Relaxed surfaces of TiBe12 (I4/mmm)

Miller indices refer to the conventional cell with roughly a = 7.3 Å, c = 4.2 Å. A slab's termination, or an adsorbate's site, needn't be the most stable one. Unless it was free, the lattice is the bulk crystal's, which may come from another functional.

A (510) slab (96 Be and 8 Ti atoms), relaxed in r2SCAN with the first 40 atoms held:
104
Lattice="4.1515 0 0 2.0757 18.6645 0 0 0 26.6901" pbc="T T F"
Be 4.151 16.878 11.23
Be 1.038 8.614 11.444
Be 3.114 8.614 11.444
Be 2.076 0.351 11.657
Be 4.151 1.313 11.85
Be 4.151 6.674 11.811
Be 4.151 10.362 12.039
Ti 2.076 2.871 12.161
Be 3.114 12.204 12.161
Be 5.189 12.204 12.161
Be 2.076 14.046 12.284
Be 4.151 4.43 12.473
Be 2.076 17.733 12.512
Be 2.076 5.392 12.666
Be 3.114 15.793 12.879
Be 5.189 15.793 12.879
Be 2.076 7.529 13.093
Be 4.151 13.853 13.247
Be 4.151 8.492 13.285
Be 4.151 17.54 13.474
Be 1.038 0.718 13.597
Be 3.114 0.718 13.597
Ti 2.076 10.05 13.597
Be 4.151 2.56 13.72
Be 4.151 6.247 13.948
Be 4.151 11.609 13.909
Be 2.076 12.571 14.101
Be 1.038 4.307 14.315
Be 3.114 4.307 14.315
Be 2.076 14.708 14.529
Be 2.076 2.367 14.682
Be 4.151 15.67 14.721
Be 2.076 6.055 14.91
Be 1.038 7.897 15.033
Be 3.114 7.897 15.033
Ti 2.076 17.229 15.033
Be 4.151 9.738 15.156
Be 2.076 0.123 15.345
Be 4.151 13.426 15.383
Be 4.151 1.085 15.537
Be 2.076 16.094 7.477
Be 4.151 17.126 7.532
Ti 2.076 18.611 7.996
Be 2.076 1.435 8.072
Be 4.151 11.096 8.176
Be 4.151 14.935 8.182
Be 4.151 2.433 8.384
Be 3.147 12.944 8.526
Be 5.156 12.944 8.526
Be 4.151 4.681 8.829
Be 2.076 5.718 8.923
Be 2.076 11.029 8.937
Be 2.076 14.646 9.164
Be 3.117 16.5 9.32
Be 5.186 16.5 9.32
Be 2.076 3.411 9.38
Ti 4.151 7.141 9.408
Be 4.151 18.32 9.437
Be 2.076 8.749 9.508
Be 4.151 9.688 9.798
Be 1.043 1.406 9.981
Be 3.108 1.406 9.981
Be 4.151 11.835 10.246
Be 2.076 12.834 10.384
Be 2.076 18.126 10.418
Be 4.151 3.186 10.521
Be 1.044 5.041 10.702
Be 3.108 5.041 10.702
Be 2.076 6.888 10.832
Ti 4.151 14.352 10.754
Be 2.076 10.558 11.072
Be 2.076 15.887 11.051
Be 3.113 11.502 15.751
Be 5.19 11.502 15.751
Be 4.151 3.223 15.963
Be 2.076 9.554 16.149
Be 2.076 4.188 16.184
Be 2.076 13.25 16.349
Ti 4.151 5.756 16.418
Be 3.109 15.079 16.449
Be 5.194 15.079 16.449
Be 4.151 16.927 16.566
Be 2.076 7.295 16.808
Be 2.076 1.906 16.944
Be 4.151 8.283 17.008
Be 3.077 18.602 17.183
Be 5.226 18.602 17.183
Be 4.151 10.439 17.366
Be 2.076 11.432 17.6
Be 2.076 16.652 17.57
Be 4.151 1.746 17.731
Be 1.004 3.615 17.905
Be 3.147 3.615 17.905
Ti 4.151 12.93 17.855
Be 2.076 5.428 18.028
Be 2.076 14.532 18.223
Be 4.151 15.5 18.288
Be 2.076 9.083 18.404
Be 1.008 7.139 18.626
Be 3.144 7.139 18.626
Be 4.151 5.252 18.874
Be 4.151 8.943 19.204
Be 3.142 10.814 19.253
Be 5.161 10.814 19.253

A (001) slab (60 Be and 5 Ti atoms), relaxed in r2SCAN with the first 26 atoms held:
65
Lattice="7.3208 0 0 0 7.3208 0 0 0 24.0408" pbc="T T F"
Be 1.83 1.83 10.464
Be 5.491 1.83 10.464
Be 1.83 5.491 10.464
Be 5.491 5.491 10.464
Ti 0 0 11.501
Be 2.571 0 11.501
Be 4.75 0 11.501
Be 3.66 2.071 11.501
Be 0 2.571 11.501
Be 2.071 3.66 11.501
Be 5.25 3.66 11.501
Be 0 4.75 11.501
Be 3.66 5.25 11.501
Be 1.83 1.83 12.539
Be 5.491 1.83 12.539
Be 1.83 5.491 12.539
Be 5.491 5.491 12.539
Be 1.589 0 13.577
Be 5.732 0 13.577
Be 3.66 1.09 13.577
Be 0 1.589 13.577
Be 1.09 3.66 13.577
Ti 3.66 3.66 13.577
Be 6.231 3.66 13.577
Be 0 5.732 13.577
Be 3.66 6.231 13.577
Be 3.66 1.987 7.399
Be 1.987 3.66 7.399
Be 5.334 3.66 7.399
Be 3.66 5.334 7.399
Ti 0 0 7.481
Be 2.66 0 7.641
Be 4.661 0 7.641
Be 0 2.66 7.641
Be 0 4.661 7.641
Be 1.805 1.805 8.324
Be 5.516 1.805 8.324
Be 1.805 5.516 8.324
Be 5.516 5.516 8.324
Ti 3.66 3.66 9.304
Be 3.66 1.08 9.449
Be 1.08 3.66 9.449
Be 6.241 3.66 9.449
Be 3.66 6.241 9.449
Be 1.578 0 9.454
Be 5.743 0 9.454
Be 0 1.578 9.454
Be 0 5.743 9.454
Be 1.865 1.865 14.627
Be 5.456 1.865 14.627
Be 1.865 5.456 14.627
Be 5.456 5.456 14.627
Ti 0 0 15.462
Be 2.606 0 15.556
Be 4.715 0 15.556
Be 0 2.606 15.556
Be 0 4.715 15.556
Be 3.66 2.054 15.761
Be 2.054 3.66 15.761
Be 5.267 3.66 15.761
Be 3.66 5.267 15.761
Be 1.49 1.49 16.655
Be 5.83 1.49 16.655
Be 1.49 5.83 16.655
Be 5.83 5.83 16.655

A (112) slab (72 Be and 6 Ti atoms), relaxed in r2SCAN with the first 29 atoms held:
78
Lattice="5.5773 0 0 0 10.3532 0 0 0 26.2597" pbc="T T F"
Ti 0 0 11.203
Be 2.789 0 11.203
Be 2.789 5.177 11.203
Be 1.043 4.053 11.621
Be 1.043 6.3 11.621
Be 1.687 1.818 11.88
Be 1.687 8.535 11.88
Be 5.191 2.588 12.167
Be 5.191 7.765 12.167
Be 3.117 3.359 12.453
Be 3.117 6.994 12.453
Be 3.762 1.124 12.712
Be 3.762 9.229 12.712
Be 2.016 0 13.13
Be 2.016 5.177 13.13
Ti 4.805 5.177 13.13
Be 0.271 1.124 13.548
Be 0.271 9.229 13.548
Be 0.915 3.359 13.806
Be 0.915 6.994 13.806
Be 4.418 2.588 14.093
Be 4.418 7.765 14.093
Be 2.345 1.818 14.38
Be 2.345 8.535 14.38
Be 2.989 4.053 14.638
Be 2.989 6.3 14.638
Be 1.244 0 15.056
Ti 4.032 0 15.056
Be 1.244 5.177 15.056
Be 4.181 0 7.352
Ti 1.593 0 7.503
Be 2.641 4.001 7.859
Be 2.641 6.353 7.859
Be 3.124 1.855 8.155
Be 1.107 2.614 8.222
Be 1.107 7.739 8.222
Be 3.124 8.498 8.155
Be 5.275 1.121 8.792
Be 4.544 3.281 8.801
Be 4.544 7.072 8.801
Be 5.275 9.232 8.792
Ti 0.803 5.177 9.217
Be 3.644 5.177 9.23
Be 3.513 0 9.283
Be 1.769 1.119 9.703
Be 1.769 9.235 9.703
Be 2.472 3.345 9.982
Be 2.472 7.009 9.982
Be 0.378 2.595 10.215
Be 0.378 7.758 10.215
Be 3.874 1.817 10.544
Be 3.874 8.536 10.544
Be 4.555 4.07 10.812
Be 4.555 6.283 10.812
Be 5.058 4.048 15.452
Be 5.058 6.305 15.452
Be 0.176 1.808 15.728
Be 0.176 8.546 15.728
Be 3.643 2.572 16.025
Be 3.643 7.781 16.025
Be 1.552 3.37 16.281
Be 1.552 6.984 16.281
Be 2.268 1.099 16.636
Be 2.268 9.254 16.636
Be 0.432 0 16.992
Be 0.4 5.177 16.962
Ti 3.184 5.177 16.96
Be 4.349 1.156 17.404
Be 4.349 9.198 17.404
Be 4.966 3.331 17.562
Be 4.966 7.022 17.562
Be 0.879 1.939 17.981
Be 2.908 2.799 17.966
Be 2.908 7.554 17.966
Be 0.879 8.414 17.981
Be 1.31 4.058 18.447
Be 1.31 6.295 18.447
Be 4.913 5.177 18.721

A (110) slab (24 Be and 2 Ti atoms), relaxed in r2SCAN with the first 10 atoms held:
26
Lattice="4.1515 0 0 2.0757 5.1766 0 0 0 24.2828" pbc="T T F"
Be 4.151 1.124 11.062
Be 2.076 4.053 11.062
Be 2.076 1.818 11.756
Be 4.151 3.359 11.756
Be 1.038 0 12.527
Be 3.114 0 12.527
Be 4.151 1.818 13.297
Be 2.076 3.359 13.297
Be 2.076 1.124 13.991
Be 4.151 4.053 13.991
Be 1.085 0 7.452
Be 3.067 0 7.452
Be 2.076 1.866 8.102
Be 4.151 3.311 8.102
Be 4.151 1.135 8.785
Be 2.076 4.042 8.785
Be 1.038 2.588 9.917
Be 3.114 2.588 9.917
Ti 2.076 0 9.991
Ti 0 0 15.075
Be 1.038 2.588 15.108
Be 3.114 2.588 15.108
Be 2.076 1.085 16.285
Be 4.151 4.092 16.285
Be 4.151 1.933 16.856
Be 2.076 3.244 16.856
